Relaxed crystal structures

CdInSbSe (R3m), relaxed in r2SCAN+rVV10:
{"group": "R3m", "cell": {"a": 4.494, "c": 21.764}, "sites": [["Cd", "3a", 0, 0, 0], ["In", "3a", 0, 0, 0.506], ["Sb", "3a", 0, 0, 0.1281], ["Se", "3a", 0, 0, 0.6278]]}
